Relaxed structures: Cmcm CaPtO3(110) on Ia-3 Y2O3(110)

2 cells of CaPtO3(110) on 1 of Y2O3(110), with [1-1-2] along [1-1-1]; the film is strained by +2.4% and +1.7% in the plane and −0.7% along its normal. The learned potential PET-MAD placed the film on the substrate, for up to three pairs of terminations. DFT then relaxed up to 6 Å on each side of the interface, with the rest of the substrate held and the rest of the film rigid, and the same atoms of each slab alone.

The interface (32 Ca, 156 O, 32 Pt and 40 Y atoms), relaxed in r2SCAN+rVV10:
260
Lattice="9.167 0 0 -3.0557 8.6428 0 0 0 56" pbc="T T F"
O 0.858 4.26 7.413
O 3.828 2.338 7.476
Y 4.315 0.217 7.602
O 6.652 5.924 7.631
O 2.449 6.985 7.674
Y 1.542 2.227 7.781
Y 4.61 6.529 7.808
O 2.268 0.02 8.02
O -0.659 1.963 7.983
Y -1.24 4.171 7.955
Y 1.724 5.346 9.122
O 5.252 0.819 9.421
O 4.039 5.229 9.399
Y -1.715 7.266 9.432
O 5.252 7.834 9.357
Y 4.409 2.998 9.512
O 2.087 3.108 9.698
O 6.603 3.384 9.654
O -0.465 5.402 9.655
Y 7.477 1.26 9.759
O 2.057 6.441 11.143
O -0.732 8.544 11.069
Y 4.379 6.633 11.189
O -0.462 2.312 11.335
Y 4.58 0.002 11.421
Y -1.515 4.332 11.407
O 6.586 6.342 11.47
Y 1.736 2.026 11.639
O 4.054 2.213 11.639
O 6.852 0.077 11.731
Y -1.329 7.422 13.028
O 6.584 3.242 13.108
O 4.05 5.587 13.116
O -0.473 5.26 13.189
Y 7.838 1.361 13.272
Y 1.726 5.683 13.272
O 0.862 0.806 13.436
O 2.061 3.468 13.354
O 0.861 7.841 13.427
Y 4.385 3.381 13.515
O 3.917 8.638 14.824
Y 7.441 4.462 14.9
O -2.329 6.713 14.905
O 3.783 1.839 15.062
Y 1.528 2.161 15.143
Y 4.583 6.482 15.143
O -0.727 2.482 15.224
O 2.329 6.251 15.381
Y 1.726 8.502 15.386
O 5.25 4.326 15.462
Y 7.838 0.94 16.771
O 0.994 0.853 16.932
O 2.194 3.515 16.85
O -0.862 5.123 16.859
Y 4.385 2.96 17.014
Y -1.726 7.282 17.014
O 0.473 7.704 17.097
O 5.638 1.08 17.178
O 5.117 7.377 17.17
Y 1.329 5.542 17.257
O 8.173 2.119 18.648
Y 1.329 2.301 18.642
O 5.385 4.231 18.566
O 2.583 6.624 18.804
Y 4.583 0 18.885
Y -1.528 4.321 18.885
O 3.529 2.018 18.967
Y 4.782 6.342 19.129
O -2.061 6.524 19.123
O 0.727 4.412 19.205
O 5.675 0.911 20.471
Y 4.831 3.06 20.492
O 0.992 1.313 20.659
O 0.569 7.552 20.672
Y 1.736 5.64 20.787
Y 7.794 1.37 20.876
O 7.034 3.562 20.896
O 3.924 5.116 20.917
Y -1.649 7.77 20.923
O 5.166 7.759 20.956
O 3.67 2.367 22.207
Y 4.562 0.139 22.348
O 0.803 4.407 22.492
O -2.048 6.317 22.47
Y 4.744 6.284 22.615
Y 1.553 2.195 22.689
O 6.141 1.623 22.9
Y 7.634 4.069 22.933
O 2.517 6.793 22.873
O -0.557 1.955 22.973
O 2.373 0.109 23.057
O 5.56 4.556 23.657
Y 4.613 2.766 24.146
Y -1.588 7.332 24.345
Y 7.415 0.806 24.443
Y 1.52 5.347 24.363
O 5.383 7.231 24.749
O 2.429 2.865 24.798
O -1.141 5.241 24.896
O 4.825 0.784 25.047
O 0.287 0.826 25.647
O 0.647 6.994 25.59
O 6.853 2.579 25.651
O 3.287 5.244 25.692
Ca 5.771 5.048 25.937
Ca 2.774 0.769 26.073
O 0.708 4.189 26.316
O 3.72 8.456 26.467
Pt 2.6 3.65 26.7
Pt -0.471 5.76 26.725
Pt 5.635 7.945 26.72
Pt 5.626 1.431 26.788
O 4.569 3.174 26.757
O -1.559 7.483 26.802
Ca -0.503 2.488 27.234
Ca 2.477 6.794 27.318
O 4.328 0.257 27.85
O 1.888 2.034 27.801
O 7.422 4.559 27.808
O 4.921 6.332 27.813
O 8.882 0.073 28.569
O 6.35 1.9 28.63
O 2.76 4.423 28.57
O 0.227 6.206 28.585
Ca 5.23 4.097 28.893
Ca -0.897 8.404 28.93
O 0.073 3.296 29.366
O 3.117 7.615 29.405
Pt 5.079 0.674 29.687
Pt 2.04 2.839 29.661
Pt -1.027 4.986 29.665
Pt 5.088 7.146 29.668
O 4.011 2.394 29.88
O -2.107 6.696 29.885
Ca 8.033 1.596 30.342
Ca 1.913 5.903 30.36
O 1.326 1.241 30.738
O 6.871 3.795 30.746
O 4.377 5.558 30.745
O 0.747 8.114 30.751
O 5.792 1.071 31.529
O 2.206 3.628 31.532
O -0.319 5.392 31.529
O 5.261 7.95 31.532
Ca 4.654 3.309 31.887
Ca -1.457 7.63 31.887
O -0.507 2.493 32.384
O 2.548 6.815 32.384
Pt 1.47 2.044 32.619
Pt 7.58 4.205 32.617
Pt 4.525 6.366 32.619
Pt 1.468 8.526 32.617
O 3.446 1.593 32.856
O 6.501 5.915 32.856
Ca 7.445 0.781 33.351
Ca 1.334 5.103 33.351
O 0.731 0.459 33.705
O 6.312 3.015 33.705
O 3.787 4.78 33.705
O 0.2 7.337 33.705
O 5.227 0.273 34.501
O 1.641 2.83 34.504
O -0.884 4.594 34.501
O 4.697 7.151 34.504
Ca 4.089 2.51 34.859
Ca -2.022 6.832 34.859
O 8.095 1.695 35.356
O 1.984 6.016 35.356
Pt 0.905 1.246 35.591
Pt 7.015 3.406 35.59
Pt 3.961 5.567 35.591
Pt 0.904 7.728 35.59
O 2.881 0.795 35.828
O 5.937 5.116 35.828
Ca 0.77 4.304 36.323
Ca 3.825 8.626 36.323
O 5.747 2.217 36.677
O 3.222 3.982 36.677
O -0.364 6.538 36.677
O -2.889 8.303 36.677
O 1.077 2.031 37.477
O 7.719 3.796 37.473
O 4.132 6.353 37.477
O 1.607 8.117 37.473
Ca 3.525 1.712 37.831
Ca 6.58 6.033 37.831
O 7.531 0.897 38.328
O 1.419 5.218 38.328
Pt 0.341 0.448 38.563
Pt 6.45 2.608 38.562
Pt 3.396 4.769 38.563
Pt 0.339 6.929 38.562
O 5.372 4.318 38.8
O -0.739 8.639 38.8
Ca 0.205 3.506 39.295
Ca 3.261 7.827 39.295
O 5.183 1.419 39.649
O 2.658 3.184 39.649
O -0.929 5.74 39.649
O 5.713 7.505 39.649
O 0.512 1.233 40.448
O 7.154 2.997 40.445
O 3.568 5.554 40.448
O 1.043 7.319 40.445
Ca 2.96 0.914 40.803
Ca 6.016 5.235 40.803
O 6.966 0.098 41.3
O 0.855 4.42 41.3
Pt 5.886 1.81 41.533
Pt 2.832 3.971 41.535
Pt -0.225 6.131 41.533
Pt 5.887 8.292 41.535
O 4.808 3.519 41.772
O -1.303 7.841 41.772
Ca -0.359 2.707 42.267
Ca 2.696 7.029 42.267
O 4.618 0.62 42.621
O 2.093 2.385 42.621
O -1.493 4.942 42.621
O 5.149 6.707 42.621
O -0.053 0.435 43.42
O 6.59 2.199 43.417
O 3.003 4.756 43.42
O 0.478 6.52 43.417
Ca 2.343 0.036 43.843
Ca 5.399 4.357 43.843
O 0.292 3.619 44.25
O 3.348 7.94 44.25
Pt 5.318 0.998 44.511
Pt 2.26 3.164 44.509
Pt -0.794 5.319 44.511
Pt 5.316 7.485 44.509
O 4.216 2.682 44.869
O -1.895 7.003 44.869
Ca 8.194 1.818 45.16
Ca 2.082 6.139 45.16
O 1.5 1.598 45.498
O 7.15 4.083 45.501
O 4.556 5.919 45.498
O 1.038 8.405 45.501
O 5.922 1.287 46.433
O 2.344 3.82 46.435
O -0.189 5.608 46.433
O 5.399 8.141 46.435
O -0.403 2.618 47.17
Ca 4.624 3.242 47.222
O 2.653 6.94 47.17
Ca -1.488 7.564 47.222
Pt 1.533 2.044 47.43
Pt 7.578 4.251 47.431
Pt 4.589 6.366 47.43
Pt 1.467 8.572 47.431
O 3.382 1.491 47.872
O 6.438 5.812 47.872
Ca 7.617 0.991 48.16
Ca 1.505 5.313 48.16
O 0.768 0.736 48.563
O 6.605 3.087 48.563
O 3.823 5.057 48.563
O 0.493 7.409 48.563

The strained slab of Cmcm CaPtO3(110) alone (32 Ca, 96 O and 32 Pt atoms), relaxed in r2SCAN+rVV10:
160
Lattice="9.167 0 0 -3.0557 8.6428 0 0 0 36" pbc="T T F"
O 0.474 0.926 6.574
O 6.858 2.894 6.572
O 3.53 5.248 6.574
O 0.746 7.215 6.572
Ca 2.806 0.694 6.961
Ca 5.861 5.015 6.961
O 7.019 0.169 7.239
O 0.908 4.491 7.239
Pt 5.873 1.74 7.68
Pt 2.77 3.934 7.681
Pt -0.238 6.061 7.68
Pt 5.826 8.255 7.681
Ca -0.322 2.752 7.896
O 4.703 3.376 7.945
Ca 2.734 7.073 7.896
O -1.408 7.697 7.945
O 4.477 0.382 8.655
O 1.953 2.166 8.656
O -1.634 4.703 8.655
O 5.009 6.487 8.656
O 8.905 0.083 9.601
O 6.311 1.914 9.6
O 2.794 4.404 9.601
O 0.2 6.235 9.6
Ca 5.279 4.192 9.934
Ca -0.833 8.514 9.935
O 0.084 3.324 10.225
O 3.14 7.645 10.225
Pt 5.089 0.686 10.578
Pt 2.043 2.844 10.581
Pt -1.023 5.007 10.578
Pt 5.098 7.165 10.581
O 4.01 2.392 10.833
O -2.101 6.713 10.833
Ca 8.066 1.65 11.248
Ca 1.955 5.971 11.248
O 1.306 1.246 11.664
O 6.876 3.789 11.663
O 4.362 5.568 11.664
O 0.764 8.11 11.663
O 5.778 1.059 12.458
O 2.192 3.616 12.461
O -0.333 5.381 12.458
O 5.247 7.938 12.461
Ca 4.64 3.297 12.816
Ca -1.472 7.618 12.816
O -0.521 2.482 13.313
O 2.534 6.803 13.313
Pt 1.456 2.033 13.547
Pt 7.566 4.193 13.546
Pt 4.511 6.354 13.547
Pt 1.454 8.514 13.546
O 3.432 1.581 13.784
O 6.487 5.903 13.784
Ca 7.431 0.769 14.279
Ca 1.32 5.091 14.279
O 0.717 0.447 14.633
O 6.298 3.004 14.634
O 3.773 4.769 14.633
O 0.186 7.325 14.634
O 5.213 0.261 15.43
O 1.627 2.818 15.433
O -0.898 4.582 15.43
O 4.683 7.139 15.433
Ca 4.075 2.499 15.788
Ca -2.036 6.82 15.788
O 8.081 1.683 16.285
O 1.97 6.004 16.285
Pt 0.891 1.234 16.52
Pt 7.001 3.394 16.518
Pt 3.947 5.555 16.52
Pt 0.89 7.716 16.518
O 2.867 0.783 16.756
O 5.923 5.104 16.756
Ca 0.755 4.292 17.252
Ca 3.811 8.614 17.252
O 5.733 2.205 17.606
O 3.208 3.97 17.605
O -0.378 6.527 17.606
O -2.903 8.292 17.605
O 1.062 2.02 18.405
O 7.704 3.784 18.402
O 4.118 6.341 18.405
O 1.593 8.105 18.402
Ca 3.511 1.7 18.76
Ca 6.566 6.022 18.76
O 7.517 0.885 19.257
O 1.405 5.206 19.257
Pt 0.326 0.436 19.491
Pt 6.436 2.596 19.49
Pt 3.382 4.757 19.491
Pt 0.325 6.917 19.49
O 5.358 4.306 19.728
O -0.753 8.627 19.728
Ca 0.191 3.494 20.223
Ca 3.247 7.815 20.223
O 5.169 1.407 20.578
O 2.644 3.172 20.578
O -0.943 5.728 20.578
O 5.699 7.493 20.578
O 0.498 1.221 21.377
O 7.14 2.986 21.374
O 3.554 5.543 21.377
O 1.029 7.307 21.374
Ca 2.946 0.902 21.732
Ca 6.002 5.223 21.732
O 6.952 0.086 22.229
O 0.841 4.408 22.229
Pt 5.872 1.798 22.462
Pt 2.818 3.959 22.463
Pt -0.24 6.119 22.462
Pt 5.873 8.28 22.463
O 4.794 3.507 22.7
O -1.317 7.829 22.7
Ca -0.374 2.696 23.196
Ca 2.682 7.017 23.196
O 4.604 0.609 23.55
O 2.079 2.373 23.549
O -1.507 4.93 23.55
O 5.135 6.695 23.549
O -0.067 0.423 24.349
O 6.575 2.187 24.346
O 2.989 4.744 24.349
O 0.464 6.508 24.346
Ca 2.329 0.024 24.771
Ca 5.385 4.345 24.771
O 0.278 3.607 25.179
O 3.333 7.928 25.179
Pt 5.304 0.986 25.439
Pt 2.246 3.152 25.438
Pt -0.808 5.308 25.439
Pt 5.302 7.473 25.438
O 4.202 2.67 25.798
O -1.91 6.991 25.798
Ca 8.18 1.806 26.088
Ca 2.068 6.128 26.088
O 1.486 1.586 26.426
O 7.136 4.072 26.429
O 4.542 5.907 26.426
O 1.024 8.393 26.429
O 5.908 1.275 27.362
O 2.33 3.808 27.364
O -0.203 5.596 27.362
O 5.385 8.129 27.364
O -0.417 2.606 28.098
O 2.639 6.928 28.098
Ca 4.609 3.23 28.15
Ca -1.502 7.552 28.15
Pt 1.519 2.033 28.358
Pt 7.564 4.239 28.359
Pt 4.575 6.354 28.358
Pt 1.452 8.56 28.359
O 3.368 1.479 28.8
O 6.424 5.8 28.8
Ca 7.603 0.98 29.089
Ca 1.491 5.301 29.089
O 0.753 0.724 29.492
O 6.591 3.075 29.492
O 3.809 5.045 29.492
O 0.479 7.397 29.492

The interface (32 Ca, 156 O, 32 Pt and 40 Y atoms), relaxed in r2SCAN+rVV10:
260
Lattice="9.167 0 0 -3.0557 8.6428 0 0 0 56" pbc="T T F"
O 5.155 0.825 7.406
O 5.423 8.007 7.42
Y 1.737 5.123 7.454
O 3.927 5.138 7.494
O -0.431 5.522 7.616
Y 4.38 2.929 7.654
O 2.05 3.072 7.74
Y -1.753 7.263 7.668
Y 7.308 1.183 7.827
O 6.492 3.27 7.802
Y 4.395 6.605 9.032
O -0.757 8.548 9.032
O 2.039 6.404 9.163
O -0.489 2.272 9.317
Y -1.496 4.283 9.283
Y 1.501 8.625 9.35
O 6.604 6.33 9.438
Y 1.686 2.013 9.635
O 6.793 0.095 9.685
O 4.019 2.173 9.678
Y -1.328 7.403 11.049
O 6.594 3.25 11.096
O 4.067 5.609 11.075
O -0.473 5.261 11.18
Y 7.82 1.367 11.259
O 2.052 3.471 11.346
Y 1.728 5.679 11.279
O 0.85 0.788 11.435
O 0.835 7.836 11.421
Y 4.398 3.394 11.5
O 3.917 8.638 12.809
Y 7.441 4.462 12.885
O -2.329 6.713 12.89
O 3.783 1.839 13.047
Y 1.528 2.161 13.128
Y 4.583 6.482 13.128
O -0.727 2.482 13.21
O 5.25 4.326 13.448
O 2.329 6.251 13.366
Y 1.726 8.502 13.372
Y 7.838 0.94 14.756
O 2.194 3.515 14.836
O -0.862 5.123 14.844
O 0.994 0.853 14.917
Y 4.385 2.96 15
Y -1.726 7.282 15
O 0.473 7.704 15.082
O 5.638 1.08 15.163
Y 1.329 5.542 15.243
O 5.117 7.377 15.155
O 8.173 2.119 16.633
Y 1.329 2.301 16.628
O 5.385 4.231 16.552
O 2.583 6.624 16.789
Y 4.583 0 16.871
Y -1.528 4.321 16.871
O 3.529 2.018 16.952
Y 4.782 6.342 17.114
O -2.061 6.524 17.109
O 0.727 4.412 17.19
Y 4.782 3.101 18.499
O 0.994 1.265 18.587
O 0.473 7.563 18.578
O 5.638 0.939 18.66
Y 7.838 1.361 18.742
Y 1.726 5.683 18.742
O 5.117 7.789 18.825
O 6.973 3.52 18.897
O 3.917 5.128 18.906
Y -1.726 7.703 18.985
O 0.869 4.309 20.329
Y 4.393 0.172 20.355
O 3.8 2.431 20.443
O 6.835 6.166 20.554
Y 4.642 6.499 20.66
O 2.373 6.855 20.699
O 8.387 1.866 20.799
Y 1.525 2.137 20.764
Y -1.335 4.148 20.823
O -0.843 8.599 20.778
O 5.356 0.876 22.307
Y 1.691 5.412 22.261
Y 4.394 3.048 22.524
O -0.581 5.327 22.498
Y -1.442 7.391 22.535
O 4.075 5.345 22.575
O 5.481 7.812 22.576
Y 7.534 1.165 22.702
O 2.24 3.343 22.66
O 6.562 3.415 22.69
O 2.556 0.593 23.21
O -0.161 2.532 23.414
O 0.962 6.723 23.905
Y 4.525 0.119 24.173
Y -1.314 4.279 24.16
Y 4.763 6.575 24.328
Y 1.726 2.137 24.41
O -1.882 6.409 24.832
O 6.743 0.451 24.852
O 4.214 2.255 24.899
O 5.416 4.809 25.629
O 3.006 6.653 25.739
O -0.216 2.467 25.766
O 2.318 0.492 25.895
Ca 6.228 2.495 26.118
Ca 0.211 6.826 26.08
O 5.481 7.689 26.324
O 2.322 3.351 26.439
Pt 6.58 6.039 26.727
Pt 3.592 8.259 26.738
O 4.656 0.046 26.812
Pt 3.532 1.762 26.808
O 7.632 4.312 26.841
Pt 0.442 3.849 26.887
Ca 3.598 5.065 27.311
Ca 0.532 0.666 27.354
O 7.308 1.27 27.857
O 4.812 3.009 27.882
O 1.181 5.558 27.891
O -1.325 7.261 27.863
O 5.895 5.674 28.626
O 3.413 7.487 28.621
O 2.846 1.357 28.665
O 0.305 3.229 28.802
Ca 0.942 7.798 28.946
Ca 6.984 3.491 28.989
O 3.002 4.292 29.457
O 6.061 8.6 29.455
Pt 7.155 0.435 29.716
Pt 4.096 2.587 29.739
Pt -2.021 6.888 29.722
Pt 1.047 4.789 29.769
O 5.18 0.874 29.936
O -0.938 5.202 29.956
Ca 1.177 1.639 30.435
Ca 4.218 6.003 30.401
O 7.849 2.036 30.808
O 5.36 3.795 30.81
O 1.766 6.384 30.82
O -0.75 8.097 30.803
O 3.408 2.168 31.6
O 0.903 3.96 31.597
O 6.464 6.489 31.6
O 3.959 8.282 31.597
Ca 7.581 4.288 31.954
Ca 1.47 8.609 31.954
O 0.518 0.783 32.452
O 3.574 5.104 32.452
Pt 7.712 1.23 32.685
Pt 4.656 3.39 32.686
Pt 1.6 5.552 32.685
Pt -1.455 7.711 32.686
O 5.74 1.677 32.923
O -0.371 5.998 32.923
Ca 1.728 2.498 33.418
Ca 4.783 6.819 33.418
O 2.849 0.293 33.773
O -0.757 2.822 33.773
O 5.905 4.614 33.773
O 2.299 7.144 33.773
O 7.579 0.438 34.569
O 3.973 2.966 34.572
O 1.468 4.759 34.569
O -2.139 7.288 34.572
Ca 5.09 0.764 34.926
Ca -1.022 5.086 34.926
O 1.083 1.581 35.424
O 4.138 5.902 35.424
Pt 8.276 2.029 35.657
Pt 5.221 4.188 35.658
Pt 2.165 6.35 35.657
Pt -0.891 8.51 35.658
O 6.305 2.475 35.895
O 0.193 6.797 35.895
Ca 2.292 3.296 36.391
Ca 5.348 7.618 36.391
O 3.413 1.091 36.744
O -0.192 3.621 36.745
O 6.469 5.413 36.744
O 2.863 7.942 36.745
O 8.143 1.236 37.541
O 4.537 3.765 37.544
O 2.032 5.557 37.541
O -1.574 8.086 37.544
Ca 5.654 1.563 37.898
Ca -0.457 5.884 37.898
O 1.647 2.379 38.396
O 4.703 6.701 38.396
Pt 2.729 0.665 38.63
Pt -0.326 2.827 38.629
Pt 5.785 4.987 38.63
Pt 2.729 7.149 38.629
O 6.869 3.274 38.867
O 0.758 7.595 38.867
Ca 2.857 4.095 39.362
Ca 5.912 8.416 39.362
O 6.484 0.098 39.717
O 3.978 1.89 39.717
O 0.372 4.419 39.717
O -2.133 6.211 39.717
O 2.046 0.242 40.516
O -0.459 2.034 40.513
O 5.102 4.563 40.516
O 2.597 6.356 40.513
Ca 6.219 2.361 40.87
Ca 0.108 6.683 40.87
O 2.212 3.178 41.368
O 5.267 7.499 41.368
Pt 3.294 1.464 41.602
Pt 0.238 3.626 41.601
Pt 6.35 5.785 41.602
Pt 3.294 7.947 41.601
O 7.434 4.072 41.839
O 1.323 8.393 41.839
Ca 0.365 0.572 42.334
Ca 3.421 4.893 42.334
O 7.048 0.896 42.689
O 4.542 2.688 42.688
O 0.937 5.217 42.689
O -1.569 7.01 42.688
O 2.611 1.04 43.488
O 0.106 2.833 43.485
O 5.666 5.362 43.488
O 3.161 7.154 43.485
Ca 6.841 3.235 43.91
Ca 0.73 7.557 43.91
O 2.779 3.975 44.318
O 5.835 8.297 44.318
Pt 6.925 0.111 44.578
Pt 3.864 2.271 44.576
Pt 0.814 4.432 44.578
Pt -2.247 6.593 44.576
O 4.971 0.588 44.937
O -1.141 4.91 44.937
Ca 0.999 1.447 45.227
Ca 4.055 5.769 45.227
O 7.683 1.676 45.568
O 5.087 3.51 45.565
O 1.571 5.997 45.568
O -1.024 7.831 45.565
O 3.274 1.974 46.503
O 0.743 3.766 46.501
O 6.329 6.295 46.503
O 3.799 8.087 46.501
O 0.435 0.642 47.237
O 3.491 4.964 47.237
Ca 4.578 0.017 47.289
Ca -1.533 4.338 47.289
Pt 7.668 1.217 47.498
Pt 4.677 3.33 47.497
Pt 1.556 5.538 47.498
Pt -1.434 7.651 47.497
O 5.816 1.771 47.939
O -0.296 6.092 47.939
Ca 1.587 2.267 48.228
Ca 4.642 6.588 48.228
O 2.6 0.167 48.631
O -0.727 2.522 48.631
O 5.656 4.488 48.631
O 2.329 6.843 48.631

The interface (32 Ca, 156 O, 32 Pt and 40 Y atoms), relaxed in r2SCAN+rVV10:
260
Lattice="9.167 0 0 -3.0557 8.6428 0 0 0 56" pbc="T T F"
O 5.155 0.825 7.161
Y 1.737 5.123 7.208
O 3.927 5.138 7.248
O 5.423 8.007 7.174
Y 4.38 2.929 7.408
O -0.431 5.522 7.37
Y -1.753 7.263 7.422
O 2.05 3.072 7.494
Y 7.308 1.183 7.581
O 6.492 3.27 7.556
Y 4.395 6.605 8.786
O -0.757 8.548 8.786
O 2.039 6.404 8.917
Y -1.496 4.283 9.037
O -0.489 2.272 9.071
Y 1.501 8.625 9.104
O 6.604 6.33 9.192
O 6.793 0.095 9.44
Y 1.686 2.013 9.389
O 4.019 2.173 9.432
O 4.067 5.609 10.83
Y -1.328 7.403 10.803
O 6.594 3.25 10.85
O -0.473 5.261 10.934
Y 7.82 1.367 11.014
Y 1.728 5.679 11.033
O 2.052 3.471 11.1
O 0.85 0.788 11.189
O 0.835 7.836 11.175
Y 4.398 3.394 11.254
Y 7.441 4.462 12.639
O -2.329 6.713 12.645
O 3.917 8.638 12.563
O 3.783 1.839 12.801
Y 1.528 2.161 12.883
Y 4.583 6.482 12.883
O -0.727 2.482 12.964
O 2.329 6.251 13.12
Y 1.726 8.502 13.126
O 5.25 4.326 13.202
Y 7.838 0.94 14.51
O 2.194 3.515 14.59
O -0.862 5.123 14.598
O 0.994 0.853 14.671
Y 4.385 2.96 14.754
Y -1.726 7.282 14.754
O 0.473 7.704 14.836
O 5.638 1.08 14.918
O 5.117 7.377 14.909
Y 1.329 5.542 14.997
O 5.385 4.231 16.306
O 8.173 2.119 16.387
Y 1.329 2.301 16.382
O 2.583 6.624 16.544
Y 4.583 0 16.625
Y -1.528 4.321 16.625
O 3.529 2.018 16.706
O 0.727 4.412 16.944
Y 4.782 6.342 16.868
O -2.061 6.524 16.863
O 0.994 1.265 18.341
Y 4.782 3.101 18.253
O 0.473 7.563 18.332
O 5.638 0.939 18.414
Y 7.838 1.361 18.496
Y 1.726 5.683 18.496
O 5.117 7.789 18.579
O 6.973 3.52 18.651
O 3.917 5.128 18.66
Y -1.726 7.703 18.739
Y 4.356 0.18 20.102
O 3.743 2.474 20.152
O 0.893 4.358 20.15
O 6.846 6.169 20.341
Y 4.591 6.462 20.413
Y 1.559 2.109 20.467
O 2.329 6.859 20.542
O -0.874 8.557 20.482
O 8.477 1.896 20.611
Y -1.3 4.197 20.558
O 5.151 0.974 21.976
O 6.607 3.358 22.134
Y 1.7 5.288 22.127
O 3.996 5.221 22.198
Y -1.621 7.403 22.211
Y 4.348 3.024 22.335
O 5.392 7.777 22.267
Y 7.294 1.131 22.413
O 2.02 3.205 22.497
O -0.531 5.46 22.593
O 2.501 0.618 22.758
Y 1.186 8.51 23.91
O 3.324 8.619 23.912
Y 7.393 4.14 24.002
Y 4.315 6.637 24.03
Y 1.441 1.83 24.164
O 8.258 2.055 24.393
O 2.017 6.296 24.395
O 5.481 3.263 24.607
O -0.641 7.601 24.802
O 6.277 5.827 25.041
O 3.379 1.561 25.304
O 0.968 3.569 25.467
Ca 6.288 1.264 25.751
Ca 0.158 5.748 25.755
O 3.798 4.918 25.967
O 4.199 7.667 25.954
O 0.812 0.677 26.108
Pt 5.669 4.351 26.343
Pt -0.302 2.349 26.442
O 7.723 4.033 26.434
Pt 2.716 0.051 26.486
Pt 2.734 6.536 26.521
O 1.653 8.279 26.537
Ca 2.724 3.219 27.026
Ca 6.014 7.436 27.059
O 5.07 2.803 27.535
O 7.603 1.145 27.56
O 1.414 5.313 27.584
O -0.924 7.082 27.585
O 5.905 5.228 28.215
O 2.917 0.922 28.337
O 0.359 2.71 28.299
O 3.381 6.939 28.357
Ca 5.354 0.59 28.639
Ca -0.786 4.896 28.619
O 3.256 4.086 29.117
O -2.826 8.432 29.131
Pt 8.297 1.495 29.398
Pt 5.23 3.644 29.381
Pt 2.144 5.767 29.421
Pt -0.854 7.956 29.422
O 7.206 3.202 29.604
O 1.107 7.503 29.63
Ca 2.059 2.39 30.096
Ca 5.11 6.721 30.084
O 7.022 0.29 30.467
O 4.535 2.056 30.474
O 0.875 4.576 30.497
O -1.588 6.36 30.476
O 2.348 0.111 31.269
O -0.177 1.875 31.265
O 5.404 4.433 31.269
O 2.879 6.197 31.265
Ca -1.315 4.113 31.623
Ca 1.741 8.435 31.623
O 2.691 3.298 32.121
O 5.746 7.619 32.121
Pt 7.722 0.688 32.354
Pt 4.668 2.849 32.355
Pt 1.611 5.009 32.354
Pt -1.444 7.17 32.355
O 6.644 2.397 32.592
O 0.533 6.719 32.592
Ca 1.477 1.586 33.087
Ca 4.532 5.907 33.087
O 3.929 1.264 33.441
O 0.343 3.82 33.441
O 6.985 5.585 33.441
O 3.398 8.141 33.441
O 8.425 1.077 34.237
O 4.839 3.634 34.241
O 2.314 5.399 34.237
O -1.272 7.956 34.241
Ca 7.287 3.315 34.595
Ca 1.176 7.636 34.595
O 2.126 2.499 35.093
O 5.182 6.821 35.093
Pt 4.103 2.05 35.327
Pt 1.046 4.211 35.326
Pt -2.008 6.372 35.327
Pt 4.102 8.532 35.326
O 6.079 1.599 35.564
O -0.032 5.92 35.564
Ca 0.912 0.787 36.059
Ca 3.968 5.109 36.059
O 3.365 0.465 36.413
O -0.222 3.021 36.413
O 6.42 4.787 36.413
O 2.834 7.343 36.413
O 7.861 0.279 37.209
O 4.275 2.836 37.213
O 1.75 4.6 37.209
O -1.837 7.157 37.213
Ca 6.723 2.517 37.567
Ca 0.611 6.838 37.567
O 1.562 1.701 38.065
O 4.617 6.022 38.065
Pt 3.539 1.252 38.299
Pt 0.482 3.412 38.298
Pt 6.594 5.573 38.299
Pt 3.537 7.734 38.298
O 5.515 0.801 38.536
O -0.597 5.122 38.536
Ca 3.403 4.31 39.031
Ca -2.708 8.632 39.031
O -0.786 2.223 39.386
O 5.856 3.988 39.385
O 2.269 6.545 39.386
O -0.255 8.309 39.385
O 3.71 2.038 40.185
O 1.185 3.802 40.181
O 6.766 6.359 40.185
O 4.241 8.123 40.181
Ca 6.158 1.718 40.539
Ca 0.047 6.04 40.539
O 0.997 0.903 41.037
O 4.053 5.224 41.037
Pt 2.974 0.454 41.271
Pt -0.083 2.614 41.27
Pt 6.03 4.775 41.271
Pt 2.973 6.935 41.27
O 4.95 0.002 41.508
O -1.161 4.324 41.508
Ca 2.839 3.512 42.003
Ca 5.894 7.833 42.003
O 7.816 1.425 42.358
O 5.291 3.19 42.357
O 1.705 5.746 42.358
O -0.82 7.511 42.357
O 3.146 1.239 43.157
O 0.621 3.003 43.153
O 6.201 5.561 43.157
O 3.676 7.325 43.153
Ca 5.54 0.918 43.551
Ca -0.571 5.239 43.551
O 0.432 0.092 44.016
O 3.488 4.414 44.016
Pt -0.64 1.816 44.233
Pt 5.454 3.951 44.223
Pt 2.416 6.138 44.233
Pt -0.658 8.272 44.223
O 7.425 3.497 44.496
O 1.313 7.818 44.496
Ca 2.287 2.68 45.004
Ca 5.343 7.002 45.004
O 7.292 0.595 45.261
O 4.711 2.368 45.334
O 1.18 4.917 45.261
O -1.4 6.689 45.334
O 2.544 0.43 46.067
O -0.04 2.225 46.144
O 5.6 4.752 46.067
O 3.016 6.547 46.144
Ca -1.265 4.28 46.64
Ca 1.791 8.602 46.64
O 2.725 3.623 47.084
O 5.781 7.944 47.084
Pt 7.631 1.021 47.174
Pt 4.719 3.388 47.225
Pt 1.519 5.343 47.174
Pt -1.392 7.709 47.225
O 6.614 2.685 47.592
O 0.503 7.007 47.592
Ca 1.244 2.194 48.133
Ca 4.3 6.515 48.133
O 0.353 4.283 48.264
O 3.409 8.604 48.264
O 1.577 0.074 48.818
O 4.633 4.395 48.818
